Relaxed surfaces of SrCd2O3 (Cmcm)

Miller indices refer to the conventional cell with roughly a = 11.9 Å, b = 6.9 Å, c = 4.9 Å. A slab's termination, or an adsorbate's site, needn't be the most stable one. Unless it was free, the lattice is the bulk crystal's, which may come from another functional.

A (001) slab (12 Cd, 18 O and 6 Sr atoms), relaxed in r2SCAN:
36
Lattice="6.8196 0 0 3.2942 5.9712 0 0 0 27.7905" pbc="T T F"
Sr 6.213 1.028 7.619
O 3.949 4.862 7.734
O 3.79 1.012 7.77
Cd 2.777 2.966 7.829
O 7.397 3.141 7.77
Cd 6.175 4.972 7.829
O 6.184 1.076 10.097
Cd 3.925 0.996 10.178
O 2.727 2.842 10.229
Cd 7.346 3.016 10.178
Sr 3.914 4.922 10.213
O 6.308 4.956 10.229
Sr 6.193 1.061 12.641
O 3.805 1.016 12.655
Cd 2.759 2.945 12.667
O 7.386 3.13 12.655
O 3.933 4.889 12.684
Cd 6.203 4.978 12.667
Cd 3.911 0.993 15.124
O 6.181 1.082 15.107
O 2.728 2.841 15.135
Cd 7.355 3.027 15.124
Sr 3.921 4.91 15.15
O 6.309 4.955 15.135
O 3.806 1.015 17.562
Sr 6.2 1.049 17.578
Cd 2.768 2.956 17.612
O 7.387 3.129 17.562
Cd 6.189 4.975 17.612
O 3.929 4.895 17.694
Cd 3.939 0.999 19.961
O 2.717 2.83 20.02
Cd 7.337 3.005 19.961
O 6.324 4.959 20.02
O 6.165 1.109 20.057
Sr 3.901 4.944 20.172
